Relaxed structures: Ag5Al

The outermost plane of Ag on both faces of a (10-10) film of Ag5Al was replaced by Li, Cu or Au. The film has 12 atoms in its cell. They relaxed, at the in-plane lattice that an earlier step gave it.

A (10-10) film of Ag5Al, about 9 Å thick ({11-20} on the underlying hexagonal axes), relaxed in PBEsol (VASP):
12
Lattice="4.9365 0 0 0 4.6425 0 0 0 20.1254" pbc="T T F"
Ag 4.874 0 6.635
Ag 3.288 2.321 6.55
Al 2.463 0 7.838
Ag 0.861 2.321 7.862
Ag 3.28 2.321 9.333
Ag 0.043 0 9.428
Ag 2.512 0 10.698
Ag 0.812 2.321 10.792
Al 4.931 0 12.288
Ag 3.329 2.321 12.263
Ag 2.406 0 13.491
Ag 0.82 2.321 13.575

A (10-10) film of Ag5Al, about 9 Å thick ({11-20} on the underlying hexagonal axes), relaxed in vdW-DF-C09 (SIESTA):
12
Lattice="4.9365 0 0 0 4.6425 0 0 0 20.1254" pbc="T T F"
Ag 4.92 0 6.526
Ag 3.254 2.321 6.462
Al 2.508 0 7.827
Ag 0.831 2.321 7.85
Ag 3.26 2.321 9.32
Ag 0.037 0 9.394
Ag 2.506 0 10.732
Ag 0.792 2.321 10.805
Al 0.039 0 12.298
Ag 3.299 2.321 12.275
Ag 2.452 0 13.6
Ag 0.785 2.321 13.664

A (10-10) film of Ag5Al, about 9 Å thick ({11-20} on the underlying hexagonal axes), with Li for the outermost Ag, relaxed in PBEsol (VASP):
12
Lattice="4.9365 0 0 0 4.6425 0 0 0 20.0255" pbc="T T F"
Li 0.224 0 6.451
Li 3.201 2.321 6.596
Ag 0.859 2.321 7.803
Al 2.397 0 8.072
Ag 4.861 0 9.197
Ag 3.269 2.321 9.289
Ag 0.801 2.321 10.736
Ag 2.392 0 10.829
Al 4.865 0 11.953
Ag 3.327 2.321 12.223
Li 0.732 2.321 13.429
Li 2.692 0 13.575

A (10-10) film of Ag5Al, about 9 Å thick ({11-20} on the underlying hexagonal axes), with Li for the outermost Ag, relaxed in vdW-DF-C09 (SIESTA):
12
Lattice="4.9365 0 0 0 4.6425 0 0 0 20.0255" pbc="T T F"
Li 0.218 0 6.381
Li 3.184 2.321 6.492
Ag 0.824 2.321 7.756
Al 2.432 0 8.014
Ag 4.897 0 9.207
Ag 3.254 2.321 9.278
Ag 0.786 2.321 10.748
Ag 2.429 0 10.818
Al 4.901 0 12.012
Ag 3.292 2.321 12.269
Li 0.716 2.321 13.533
Li 2.686 0 13.645

A (10-10) film of Ag5Al, about 9 Å thick ({11-20} on the underlying hexagonal axes), with Cu for the outermost Ag, relaxed in PBEsol (VASP):
12
Lattice="4.9365 0 0 0 4.6425 0 0 0 20.0255" pbc="T T F"
Cu 3.394 2.321 6.8
Cu 4.621 0 6.91
Al 2.296 0 7.589
Ag 0.905 2.321 7.69
Ag 3.382 2.321 9.315
Ag 0.211 0 9.4
Ag 2.68 0 10.626
Ag 0.914 2.321 10.71
Ag 3.373 2.321 12.336
Al 4.764 0 12.436
Cu 2.153 0 13.116
Cu 0.926 2.321 13.225

A (10-10) film of Ag5Al, about 9 Å thick ({11-20} on the underlying hexagonal axes), with Cu for the outermost Ag, relaxed in vdW-DF-C09 (SIESTA):
12
Lattice="4.9365 0 0 0 4.6425 0 0 0 20.0255" pbc="T T F"
Cu 3.404 2.321 6.726
Cu 4.66 0 6.83
Al 2.349 0 7.635
Ag 0.899 2.321 7.691
Ag 3.343 2.321 9.291
Ag 0.155 0 9.377
Ag 2.623 0 10.649
Ag 0.874 2.321 10.734
Ag 3.367 2.321 12.334
Al 4.817 0 12.39
Cu 2.192 0 13.196
Cu 0.936 2.321 13.299

A (10-10) film of Ag5Al, about 9 Å thick ({11-20} on the underlying hexagonal axes), with Au for the outermost Ag, relaxed in PBEsol (VASP):
12
Lattice="4.9365 0 0 0 4.6425 0 0 0 20.0255" pbc="T T F"
Au 3.288 2.321 6.536
Au 4.807 0 6.648
Al 2.374 0 7.54
Ag 0.868 2.321 7.822
Ag 3.32 2.321 9.305
Ag 0.151 0 9.434
Ag 2.62 0 10.591
Ag 0.852 2.321 10.721
Ag 3.336 2.321 12.204
Al 4.842 0 12.486
Au 2.339 0 13.378
Au 0.82 2.321 13.489

A (10-10) film of Ag5Al, about 9 Å thick ({11-20} on the underlying hexagonal axes), with Au for the outermost Ag, relaxed in vdW-DF-C09 (SIESTA):
12
Lattice="4.9365 0 0 0 4.6425 0 0 0 20.0255" pbc="T T F"
Au 3.251 2.321 6.444
Au 0.003 0 6.503
Al 2.525 0 7.611
Ag 0.829 2.321 7.834
Ag 3.253 2.321 9.289
Ag 0.012 0 9.398
Ag 2.48 0 10.627
Ag 0.785 2.321 10.736
Ag 3.297 2.321 12.192
Al 0.057 0 12.414
Au 2.471 0 13.522
Au 0.783 2.321 13.582
